Relaxed structures from a DFT study of P on Al's site in Al2O3 (R-3c)

They can include metastable forms and reference structures, such as a clean host or a free molecule. Learned potentials proposed many of the starting structures, and made any amorphous part.

A periodic cell (Al75O114P, charge +2), relaxed in DD-r2SCAN (32.2% exact exchange):
190
Lattice="4.7188 10.8976 -4.2966 7.0782 -9.5354 -4.2966 -11.797 -1.3622 -4.2966" pbc="T T T"
O -0.731 -1.463 -11.832
O 1.632 0.099 -11.832
O -0.902 1.364 -11.832
Al 0 0 -10.976
Al -0.009 -2.726 -10.495
Al -2.357 1.369 -10.495
Al 2.364 1.355 -10.495
O -1.638 -5.345 -9.665
O -3.807 -4.097 -9.664
O 0.914 -4.083 -9.678
O -1.64 -2.836 -9.667
O 3.079 -2.832 -9.677
O -3.992 -1.251 -9.677
O 0.721 -1.252 -9.675
O 5.451 -1.248 -9.664
O -1.445 0 -9.675
O 3.275 -0.003 -9.667
O -3.994 1.249 -9.678
O 0.723 1.251 -9.675
O 5.447 1.254 -9.665
O -1.636 2.838 -9.667
O 3.078 2.833 -9.678
O -3.81 4.091 -9.665
O 0.912 4.082 -9.677
O -1.645 5.344 -9.664
Al 0.002 -5.451 -8.833
Al -4.719 -5.445 -8.826
Al -2.361 -1.363 -8.832
Al 2.36 -1.364 -8.832
Al 7.074 -1.364 -8.826
Al -4.722 2.723 -8.833
Al 0 2.725 -8.832
Al 4.719 2.727 -8.833
Al -2.356 6.808 -8.826
Al 2.361 -4.089 -8.359
Al -4.722 -0.001 -8.359
Al 0 0 -8.357
Al 2.359 4.089 -8.359
Al -4.759 -8.129 -8.3
Al -2.361 -4.091 -8.349
Al 9.418 -0.057 -8.3
Al 4.722 0 -8.349
Al -2.362 4.089 -8.349
Al -4.661 8.185 -8.3
O -3.104 -8.312 -7.557
O 8.749 1.468 -7.557
O -5.647 6.843 -7.557
O -0.918 -9.545 -7.52
O -5.459 -6.682 -7.507
O -0.727 -6.707 -7.522
O -3.279 -5.46 -7.525
O 1.446 -5.45 -7.523
O -5.443 -4.194 -7.517
O -0.725 -4.198 -7.516
O 3.997 -4.203 -7.52
O -3.08 -2.616 -7.514
O 1.638 -2.613 -7.521
O 6.352 -2.617 -7.517
O -5.639 -1.361 -7.52
O -0.912 -1.361 -7.513
O 3.805 -1.36 -7.514
O 8.516 -1.387 -7.507
O -3.083 -0.113 -7.521
O 1.634 -0.11 -7.513
O 6.367 -0.11 -7.525
O -5.443 1.472 -7.523
O -0.723 1.47 -7.513
O 3.997 1.471 -7.516
O -3.274 2.726 -7.516
O 1.443 2.725 -7.521
O 6.171 2.724 -7.522
O -5.445 3.982 -7.522
O -0.726 3.975 -7.514
O 3.996 3.977 -7.523
O 8.724 3.977 -7.52
O -7.807 5.566 -7.52
O -3.089 5.569 -7.525
O 1.64 5.563 -7.52
O -0.911 6.81 -7.517
O -3.058 8.068 -7.507
Al -7.094 -6.8 -6.669
Al -2.362 -6.817 -6.69
Al 2.361 -6.809 -6.685
Al -4.722 -2.724 -6.685
Al 0.002 -2.73 -6.697
Al 4.719 -2.728 -6.685
Al 9.435 -2.744 -6.669
Al -7.078 1.359 -6.685
Al -2.366 1.363 -6.697
Al 2.363 1.367 -6.697
Al 7.084 1.363 -6.69
Al 4.715 5.449 -6.685
Al -4.723 5.453 -6.69
Al 0.002 5.451 -6.685
Al -2.342 9.543 -6.669
Al 2.36 -9.522 -6.204
Al 0.001 -5.455 -6.208
Al -4.722 -5.441 -6.198
Al 4.716 -5.445 -6.208
Al -7.074 -1.363 -6.208
Al -2.371 -1.37 -6.215
Al 2.371 -1.368 -6.215
Al 7.072 -1.369 -6.198
Al -9.427 2.716 -6.204
Al -4.725 2.726 -6.208
Al -0.001 2.737 -6.215
Al 4.723 2.728 -6.208
Al -2.351 6.809 -6.198
Al 2.356 6.807 -6.208
Al 7.065 6.805 -6.204
O 3.111 -8.068 -5.374
O 0.924 -6.815 -5.373
O 5.658 -6.816 -5.37
O -1.635 -5.557 -5.372
O 3.09 -5.564 -5.368
O 7.805 -5.619 -5.354
O -8.768 -3.951 -5.354
O -3.994 -3.973 -5.369
O 0.728 -3.975 -5.371
O 5.447 -3.983 -5.369
O -6.173 -2.726 -5.369
O 3.275 -2.728 -5.37
O -8.732 -1.493 -5.37
O -4 -1.473 -5.37
O 0.73 -1.474 -5.361
O 5.436 -1.472 -5.369
O -6.364 0.105 -5.368
O -1.642 0.104 -5.361
O -8.543 1.339 -5.374
O -3.807 1.356 -5.371
O 0.911 1.37 -5.361
O 5.629 1.362 -5.372
O -6.364 2.607 -5.373
O 3.078 2.618 -5.371
O -3.995 4.194 -5.372
O 0.724 4.2 -5.37
O 5.439 4.207 -5.373
O -1.444 5.444 -5.369
O 3.273 5.458 -5.368
O 0.725 6.709 -5.369
O 5.431 6.728 -5.374
O 3.073 8.308 -5.37
O 0.962 9.568 -5.354
O -1.434 -2.7 -5.339
O 3.055 0.108 -5.339
O -1.622 2.591 -5.339
Al 0 0 -4.64
Al 4.733 -8.151 -4.526
Al -2.358 -4.088 -4.536
Al 2.37 -4.093 -4.538
Al -9.426 -0.024 -4.526
Al -4.73 -0.007 -4.538
Al 4.718 0.002 -4.536
Al -2.362 4.085 -4.536
Al 2.359 4.099 -4.538
Al 4.692 8.175 -4.526
Al 2.361 -6.81 -4.057
Al -4.721 -2.727 -4.061
Al 0.024 -2.75 -4.074
Al 4.722 -2.725 -4.061
Al -7.079 1.36 -4.057
Al -2.393 1.353 -4.074
Al 2.369 1.395 -4.074
Al 4.717 5.45 -4.057
Al -0.002 5.451 -4.061
O 1.635 -5.331 -3.223
O -0.911 -4.068 -3.215
O 3.796 -4.074 -3.212
O -3.077 -2.829 -3.222
O 1.63 -2.818 -3.215
O -5.427 -1.251 -3.212
O 3.988 -1.25 -3.222
O -0.685 -1.172 -3.159
O -3.256 -0.004 -3.215
O 1.356 -0.008 -3.159
O -5.435 1.249 -3.223
O -0.673 1.178 -3.159
O 3.978 1.245 -3.215
O -3.068 2.822 -3.215
O 1.624 2.821 -3.215
O -0.912 4.079 -3.222
O 3.798 4.081 -3.223
O 1.629 5.324 -3.212
Al -2.392 -1.38 -2.381
Al 2.39 -1.382 -2.381
Al 0.001 2.76 -2.381
P 0 0 -2.01
O 0.769 -1.231 -1.193
O -1.451 -0.051 -1.193
O 0.681 1.281 -1.193

A periodic cell (Al75O114P), relaxed in DD-r2SCAN (32.2% exact exchange):
190
Lattice="4.7188 10.8976 -4.2966 7.0782 -9.5354 -4.2966 -11.797 -1.3622 -4.2966" pbc="T T T"
O -0.725 -1.476 -11.819
O 1.635 0.108 -11.8
O -0.924 1.36 -11.806
Al -0.007 -0.005 -10.966
Al -0.004 -2.726 -10.498
Al -2.364 1.361 -10.493
Al 2.359 1.362 -10.478
O -1.628 -5.333 -9.661
O -3.798 -4.101 -9.675
O 0.91 -4.089 -9.666
O -1.643 -2.835 -9.666
O 3.075 -2.844 -9.679
O -4.01 -1.259 -9.667
O 0.716 -1.259 -9.673
O 5.454 -1.255 -9.677
O -1.455 -0.01 -9.677
O 3.28 -0.004 -9.677
O -4.005 1.249 -9.663
O 0.715 1.247 -9.677
O 5.45 1.25 -9.673
O -1.642 2.845 -9.679
O 3.081 2.843 -9.677
O -3.805 4.088 -9.667
O 0.91 4.095 -9.673
O -1.637 5.342 -9.666
Al -4.721 -5.451 -8.826
Al 0.005 -5.438 -8.814
Al -2.366 -1.356 -8.836
Al 2.358 -1.358 -8.841
Al 7.075 -1.371 -8.836
Al -4.724 2.727 -8.835
Al 0.003 2.722 -8.841
Al 4.715 2.722 -8.841
Al -2.353 6.8 -8.814
Al -2.361 -4.082 -8.354
Al 2.362 -4.087 -8.358
Al -4.744 0.002 -8.357
Al 9.433 -0.004 -8.354
Al -2.361 4.083 -8.358
Al -4.721 -8.176 -8.32
Al 0.009 0.011 -8.341
Al 4.704 0.003 -8.341
Al 2.363 4.072 -8.341
Al -4.716 8.173 -8.32
O 3.827 -1.426 -7.59
O -0.79 1.485 -7.59
O 4.04 4.027 -7.59
O -0.912 -9.536 -7.504
O -3.084 -8.282 -7.504
O -5.444 -6.698 -7.515
O -0.72 -6.691 -7.509
O -3.275 -5.446 -7.522
O 1.448 -5.445 -7.516
O -5.446 -4.194 -7.519
O -0.725 -4.189 -7.516
O 4.003 -4.214 -7.525
O -3.096 -2.613 -7.523
O 1.629 -2.629 -7.52
O 6.373 -2.634 -7.525
O -0.922 -1.355 -7.514
O 8.529 -1.375 -7.523
O -5.683 -1.347 -7.518
O -3.109 -0.117 -7.525
O 1.649 -0.129 -7.547
O 6.353 -0.121 -7.514
O -5.464 1.473 -7.512
O 4.005 1.492 -7.547
O 8.708 1.466 -7.516
O -3.292 2.726 -7.525
O 1.423 2.722 -7.547
O 6.179 2.726 -7.52
O -5.448 3.978 -7.516
O -0.733 3.989 -7.52
O 8.709 3.977 -7.516
O -7.802 5.554 -7.519
O -3.081 5.554 -7.516
O 1.646 5.562 -7.514
O -5.635 6.808 -7.515
O -0.907 6.809 -7.516
O -3.076 8.055 -7.509
Al -7.078 -6.812 -6.68
Al -2.361 -6.803 -6.67
Al 2.358 -6.812 -6.68
Al -4.731 -2.722 -6.686
Al -0.004 -2.718 -6.681
Al 4.73 -2.738 -6.7
Al 9.441 -2.736 -6.686
Al -2.378 1.358 -6.7
Al 7.073 1.356 -6.681
Al -4.719 5.449 -6.68
Al 0.007 5.448 -6.681
Al 4.724 5.466 -6.7
Al -2.352 9.532 -6.67
Al -7.061 1.412 -6.622
Al 2.359 1.362 -6.544
Al 2.373 -1.385 -6.253
Al -0.027 2.723 -6.253
Al 4.73 2.747 -6.253
Al 2.362 -9.538 -6.202
Al -4.719 -5.445 -6.202
Al 0.001 -5.445 -6.196
Al 4.708 -5.449 -6.207
Al -7.067 -1.378 -6.168
Al -2.378 -1.367 -6.217
Al 7.09 -1.376 -6.217
Al -9.43 2.742 -6.168
Al -4.714 2.733 -6.207
Al -2.357 6.807 -6.196
Al 2.364 6.828 -6.217
Al 7.082 6.802 -6.207
O 3.223 -0.007 -5.561
O 0.742 1.298 -5.561
O 3.112 2.794 -5.561
O 3.085 -8.065 -5.37
O 0.925 -6.813 -5.382
O 5.62 -6.814 -5.359
O 3.082 -5.561 -5.37
O 7.796 -5.565 -5.358
O -1.641 -5.547 -5.38
O -8.707 -3.986 -5.359
O -3.994 -3.972 -5.37
O 0.724 -3.968 -5.366
O 5.447 -3.993 -5.372
O -6.165 -2.736 -5.365
O -1.445 -2.71 -5.37
O 3.284 -2.746 -5.383
O -4.013 -1.473 -5.379
O 0.741 -1.461 -5.352
O 5.471 -1.511 -5.375
O -6.359 0.116 -5.358
O -1.685 0.104 -5.375
O -3.822 1.365 -5.372
O 5.612 1.372 -5.352
O -6.352 2.625 -5.359
O -1.662 2.615 -5.383
O -3.998 4.196 -5.37
O 0.723 4.174 -5.352
O 5.454 4.217 -5.383
O -1.44 5.443 -5.366
O 3.291 5.493 -5.375
O 0.735 6.692 -5.37
O 5.452 6.713 -5.372
O 3.09 8.297 -5.379
O 0.916 9.53 -5.37
O -8.699 -1.484 -5.325
O -8.523 1.382 -5.325
Al -0.037 0.03 -4.614
Al 4.71 -0.047 -4.614
Al 2.404 4.103 -4.614
Al 4.706 -8.174 -4.517
Al -2.351 -4.085 -4.539
Al 2.364 -4.085 -4.538
Al -9.438 0 -4.491
Al -4.72 0.002 -4.529
Al -2.36 4.081 -4.538
Al 4.721 8.172 -4.529
Al 2.357 -6.809 -4.061
Al -4.714 -2.726 -4.057
Al 0.014 -2.704 -4.06
Al 4.716 -2.732 -4.068
Al -2.366 1.367 -4.068
Al 0.01 5.426 -4.06
Al 4.726 5.451 -4.068
Al -7.08 1.365 -4.024
P 2.359 1.362 -3.753
O 1.646 -5.324 -3.228
O -0.907 -4.061 -3.228
O 3.809 -4.083 -3.219
O -3.075 -2.824 -3.226
O 1.648 -2.816 -3.216
O -5.439 -1.253 -3.226
O -0.684 -1.217 -3.221
O 3.987 -1.237 -3.226
O -3.269 0.002 -3.223
O -5.439 1.252 -3.218
O -0.706 1.251 -3.226
O -3.082 2.829 -3.219
O -0.904 4.067 -3.216
O 3.795 4.071 -3.226
O 1.647 5.287 -3.221
O 1.525 0.078 -3.072
O 3.888 1.281 -3.073
O 1.664 2.726 -3.073
Al -2.352 -1.354 -2.39
Al 2.394 -1.403 -2.325
Al -0.053 2.714 -2.325
Al -0.02 -0.003 -1.871
O 0.92 -1.363 -1.062
O -1.647 -0.105 -1.068
O 0.704 1.463 -1.029

A periodic cell (Al75O114P, charge -1, net moment 1 μB), relaxed in DD-r2SCAN (32.2% exact exchange):
190
Lattice="4.7188 10.8976 -4.2966 7.0782 -9.5354 -4.2966 -11.797 -1.3622 -4.2966" pbc="T T T"
O -0.739 -1.488 -11.821
O 1.656 0.105 -11.822
O -0.919 1.383 -11.822
Al -0.001 0 -11.004
Al 0.006 -2.727 -10.49
Al -2.365 1.358 -10.49
Al 2.357 1.369 -10.49
O -1.639 -5.338 -9.666
O -3.804 -4.073 -9.665
O 0.911 -4.092 -9.659
O -1.635 -2.835 -9.669
O 3.083 -2.838 -9.665
O -3.999 -1.252 -9.665
O 5.43 -1.257 -9.666
O 0.724 -1.25 -9.676
O -1.445 -0.003 -9.676
O 3.272 0.002 -9.67
O 5.442 1.25 -9.666
O -4 1.256 -9.659
O 0.719 1.252 -9.676
O -1.638 2.833 -9.67
O 3.088 2.835 -9.658
O -3.804 4.088 -9.666
O 0.915 4.089 -9.664
O -1.627 5.331 -9.665
Al -4.723 -5.423 -8.833
Al -0.002 -5.448 -8.828
Al -2.362 -1.362 -8.826
Al 2.359 -1.364 -8.827
Al 7.058 -1.377 -8.834
Al -4.717 2.725 -8.828
Al 0.001 2.726 -8.826
Al 4.719 2.722 -8.828
Al -2.338 6.801 -8.833
Al 0 0 -8.361
Al 4.713 0 -8.35
Al -2.358 4.081 -8.35
Al -4.698 -8.123 -8.35
Al -2.356 -4.082 -8.35
Al 2.357 -4.087 -8.35
Al -4.719 0.001 -8.35
Al 9.384 -0.009 -8.348
Al 2.36 4.085 -8.349
Al -4.688 8.131 -8.349
O -0.898 -9.527 -7.513
O -3.065 -8.267 -7.484
O -5.444 -6.687 -7.512
O -0.718 -6.698 -7.515
O 1.446 -5.45 -7.516
O -3.27 -5.44 -7.51
O -5.44 -4.191 -7.519
O -0.717 -4.199 -7.528
O 3.991 -4.192 -7.518
O -3.086 -2.611 -7.527
O 1.635 -2.616 -7.526
O 6.349 -2.615 -7.519
O -5.627 -1.361 -7.518
O -0.916 -1.362 -7.536
O 3.803 -1.367 -7.528
O 8.513 -1.372 -7.512
O -3.084 -0.108 -7.527
O 1.637 -0.112 -7.536
O 6.346 -0.111 -7.511
O -5.444 1.472 -7.516
O -0.722 1.474 -7.536
O 3.995 1.479 -7.528
O 8.693 1.479 -7.486
O -3.279 2.72 -7.528
O 1.447 2.724 -7.526
O 6.159 2.726 -7.516
O -5.442 3.97 -7.515
O -0.719 3.977 -7.528
O 3.996 3.977 -7.516
O 8.699 3.986 -7.513
O -7.802 5.54 -7.512
O -3.078 5.551 -7.511
O 1.634 5.553 -7.518
O -5.628 6.788 -7.485
O -0.911 6.806 -7.519
O -3.071 8.058 -7.513
Al -7.08 -6.806 -6.675
Al -2.351 -6.8 -6.669
Al 2.36 -6.809 -6.681
Al -4.712 -2.719 -6.681
Al 0 -2.715 -6.683
Al 4.709 -2.721 -6.681
Al 9.434 -2.729 -6.675
Al -7.077 1.36 -6.681
Al -2.352 1.357 -6.683
Al 2.351 1.357 -6.683
Al 7.065 1.364 -6.67
Al -4.715 5.436 -6.67
Al 0 5.439 -6.681
Al 4.716 5.448 -6.681
Al -2.355 9.534 -6.675
Al 2.366 -9.545 -6.204
Al 4.725 -5.451 -6.213
Al -4.714 -5.448 -6.207
Al 0.001 -5.445 -6.208
Al -7.084 -1.367 -6.213
Al -2.341 -1.354 -6.194
Al 2.342 -1.351 -6.194
Al 7.074 -1.358 -6.207
Al -9.451 2.723 -6.204
Al -4.716 2.721 -6.208
Al -0.002 2.703 -6.194
Al 4.714 2.723 -6.208
Al -2.362 6.806 -6.207
Al 2.357 6.816 -6.213
Al 7.082 6.822 -6.204
O 3.056 -8.051 -5.362
O 0.905 -6.807 -5.367
O 5.634 -6.817 -5.369
O -1.636 -5.564 -5.37
O 3.083 -5.557 -5.369
O 7.793 -5.5 -5.37
O -8.665 -3.998 -5.37
O -4 -3.979 -5.371
O 0.727 -3.989 -5.374
O 5.435 -3.971 -5.369
O -1.46 -2.769 -5.426
O -6.159 -2.722 -5.369
O 3.271 -2.719 -5.37
O -8.724 -1.472 -5.369
O -3.991 -1.475 -5.37
O 0.713 -1.486 -5.388
O 5.445 -1.474 -5.371
O -6.354 0.107 -5.369
O -1.644 0.124 -5.388
O 3.127 0.12 -5.426
O -8.499 1.38 -5.362
O -3.818 1.364 -5.374
O 0.929 1.36 -5.388
O 5.636 1.365 -5.371
O -6.347 2.619 -5.367
O -1.668 2.648 -5.426
O 3.09 2.624 -5.375
O -4.001 4.199 -5.371
O 0.718 4.193 -5.37
O 5.442 4.186 -5.367
O 3.27 5.447 -5.369
O -1.447 5.453 -5.371
O 0.721 6.693 -5.369
O 5.444 6.67 -5.362
O 3.085 8.287 -5.368
O 0.87 9.502 -5.37
Al 4.67 -8.129 -4.502
Al -2.361 -4.088 -4.539
Al 2.359 -4.082 -4.533
Al -9.376 0.022 -4.504
Al -4.715 -0.003 -4.533
Al 4.72 -0.001 -4.539
Al -2.36 4.088 -4.539
Al 2.355 4.084 -4.533
Al 4.704 8.105 -4.502
Al -0.001 0 -4.357
Al 2.338 -6.801 -4.058
Al -4.719 -2.725 -4.058
Al -0.007 -2.731 -4.084
Al 4.717 -2.723 -4.058
Al -7.059 1.375 -4.058
Al -2.362 1.371 -4.084
Al 2.368 1.359 -4.084
Al -0.001 5.447 -4.057
Al 4.72 5.424 -4.058
O -0.817 -1.342 -3.356
O 1.569 -0.037 -3.357
O -0.754 1.377 -3.356
O 1.634 -5.341 -3.217
O -0.917 -4.103 -3.229
O 3.809 -4.091 -3.225
O 1.64 -2.853 -3.229
O -3.095 -2.849 -3.222
O -5.448 -1.255 -3.225
O 4.013 -1.256 -3.222
O -3.291 0.004 -3.228
O -5.443 1.254 -3.217
O 4.011 1.257 -3.229
O -3.095 2.845 -3.229
O 1.649 2.848 -3.229
O -0.92 4.103 -3.222
O 3.808 4.086 -3.217
O 1.637 5.345 -3.226
Al -2.331 -1.357 -2.435
Al 2.337 -1.34 -2.435
Al -0.008 2.694 -2.433
P -0.003 -0.004 -1.294
O 1.013 -1.548 -1.038
O -1.844 -0.111 -1.037
O 0.832 1.663 -1.038

A periodic cell (Al75O114P, charge +2), relaxed in r2SCAN:
190
Lattice="4.7594 10.9914 -4.332 7.1392 -9.6175 -4.332 -11.8986 -1.3739 -4.332" pbc="T T T"
O -0.738 -1.476 -11.929
O 1.646 0.099 -11.93
O -0.91 1.376 -11.929
Al 0 0 -11.068
Al -0.009 -2.749 -10.578
Al -2.377 1.381 -10.578
Al 2.384 1.367 -10.578
O 0.922 -4.119 -9.758
O 3.106 -2.856 -9.756
O -4.027 -1.262 -9.756
O 0.727 -1.263 -9.754
O -1.457 0 -9.754
O -4.028 1.26 -9.758
O 0.729 1.261 -9.754
O 3.105 2.858 -9.758
O 0.92 4.118 -9.756
O -1.652 -5.391 -9.745
O -3.839 -4.132 -9.743
O -1.655 -2.86 -9.746
O 5.497 -1.259 -9.743
O 3.304 -0.003 -9.746
O 5.494 1.265 -9.745
O -1.65 2.862 -9.746
O -3.843 4.126 -9.745
O -1.66 5.39 -9.743
Al -4.759 -5.491 -8.9
Al 0.002 -5.499 -8.908
Al -2.381 -1.374 -8.907
Al 2.38 -1.375 -8.907
Al 7.134 -1.376 -8.9
Al -4.763 2.747 -8.908
Al 0 2.749 -8.907
Al 4.76 2.751 -8.908
Al -2.376 6.867 -8.9
Al -4.8 -8.198 -8.365
Al -2.382 -4.126 -8.415
Al 2.382 -4.124 -8.426
Al 9.498 -0.058 -8.365
Al -4.763 -0.001 -8.426
Al 0 0 -8.424
Al 4.763 0 -8.415
Al -2.383 4.124 -8.415
Al 2.38 4.124 -8.426
Al -4.7 8.255 -8.365
O -0.925 -9.626 -7.581
O -3.13 -8.383 -7.619
O -0.733 -6.765 -7.583
O -5.506 -6.739 -7.568
O -3.308 -5.507 -7.587
O 1.458 -5.497 -7.585
O -5.49 -4.23 -7.579
O -0.731 -4.235 -7.578
O 4.032 -4.239 -7.581
O -3.107 -2.639 -7.576
O 1.652 -2.636 -7.583
O 6.407 -2.64 -7.579
O -5.687 -1.373 -7.581
O -0.92 -1.373 -7.576
O 3.838 -1.371 -7.576
O 8.588 -1.399 -7.568
O -3.109 -0.114 -7.583
O 1.648 -0.111 -7.576
O 6.422 -0.111 -7.587
O -5.49 1.485 -7.585
O -0.729 1.483 -7.576
O 4.032 1.484 -7.578
O 8.824 1.481 -7.619
O -3.302 2.749 -7.578
O 1.456 2.749 -7.583
O 6.224 2.747 -7.583
O -5.492 4.016 -7.583
O -0.732 4.009 -7.576
O 4.031 4.011 -7.585
O 8.799 4.012 -7.581
O -7.874 5.614 -7.581
O -3.116 5.617 -7.587
O 1.654 5.611 -7.581
O -5.695 6.902 -7.619
O -0.919 6.868 -7.579
O -3.083 8.137 -7.568
Al 0.002 -2.754 -6.754
Al -2.386 1.374 -6.754
Al 2.383 1.378 -6.754
Al -7.155 -6.858 -6.725
Al -2.382 -6.876 -6.747
Al 2.382 -6.867 -6.742
Al 4.76 -2.751 -6.742
Al 9.516 -2.768 -6.725
Al -4.763 -2.747 -6.742
Al -7.138 1.37 -6.742
Al 7.145 1.375 -6.747
Al -4.764 5.5 -6.747
Al 0.002 5.498 -6.742
Al 4.755 5.496 -6.742
Al -2.362 9.625 -6.725
Al 2.381 -9.604 -6.253
Al 0.001 -5.502 -6.257
Al 4.757 -5.491 -6.257
Al -7.134 -1.375 -6.257
Al -2.391 -1.382 -6.264
Al 2.391 -1.38 -6.264
Al -9.508 2.739 -6.253
Al -4.765 2.749 -6.257
Al -0.002 2.761 -6.264
Al 4.763 2.751 -6.257
Al 2.376 6.865 -6.257
Al 7.126 6.863 -6.253
Al -4.762 -5.488 -6.247
Al 7.133 -1.381 -6.247
Al -2.372 6.867 -6.247
O 3.137 -8.137 -5.417
O 0.932 -6.873 -5.417
O 5.707 -6.873 -5.414
O 7.872 -5.666 -5.398
O -1.649 -5.605 -5.416
O 3.116 -5.612 -5.412
O -8.844 -3.985 -5.398
O -4.028 -4.007 -5.413
O 0.734 -4.009 -5.415
O 5.494 -4.017 -5.413
O 3.303 -2.752 -5.414
O -6.226 -2.75 -5.413
O -1.447 -2.724 -5.384
O -8.806 -1.506 -5.414
O -4.035 -1.486 -5.414
O 0.736 -1.487 -5.407
O 5.483 -1.485 -5.413
O -6.419 0.106 -5.412
O -1.657 0.105 -5.407
O 3.082 0.109 -5.384
O -8.616 1.351 -5.417
O -3.84 1.368 -5.415
O 0.919 1.381 -5.407
O 5.678 1.374 -5.416
O -6.419 2.629 -5.417
O -1.636 2.614 -5.384
O 3.104 2.641 -5.415
O -4.03 4.23 -5.416
O 0.73 4.236 -5.414
O 5.486 4.243 -5.417
O -1.456 5.491 -5.413
O 3.301 5.505 -5.412
O 0.731 6.766 -5.413
O 5.478 6.785 -5.417
O 3.098 8.379 -5.414
O 0.97 9.65 -5.398
Al 0 0 -4.68
Al 4.773 -8.219 -4.563
Al -2.378 -4.123 -4.575
Al 2.391 -4.128 -4.577
Al -9.505 -0.025 -4.563
Al -4.771 -0.007 -4.577
Al 4.759 0.002 -4.575
Al -2.382 4.12 -4.575
Al 2.379 4.135 -4.577
Al 4.73 8.243 -4.563
Al 2.38 -6.869 -4.088
Al -4.762 -2.751 -4.092
Al 0.024 -2.774 -4.107
Al 4.762 -2.749 -4.092
Al -7.139 1.372 -4.088
Al -2.415 1.365 -4.107
Al 2.389 1.408 -4.107
Al -0.002 5.498 -4.092
Al 4.757 5.496 -4.088
O 1.649 -5.377 -3.249
O -0.919 -4.104 -3.242
O 3.829 -4.109 -3.238
O -3.104 -2.855 -3.249
O 1.645 -2.843 -3.241
O -5.474 -1.262 -3.238
O 4.024 -1.261 -3.249
O -0.697 -1.186 -3.192
O -3.285 -0.004 -3.241
O 1.374 -0.01 -3.192
O -0.679 1.195 -3.192
O -5.482 1.259 -3.249
O 4.013 1.256 -3.242
O -3.095 2.847 -3.242
O 1.639 2.846 -3.241
O -0.921 4.115 -3.249
O 3.831 4.117 -3.249
O 1.644 5.37 -3.238
Al -2.414 -1.392 -2.403
Al 2.412 -1.394 -2.403
Al 0.001 2.786 -2.403
P 0 0 -2.019
O 0.778 -1.247 -1.201
O -1.469 -0.052 -1.201
O 0.69 1.297 -1.201
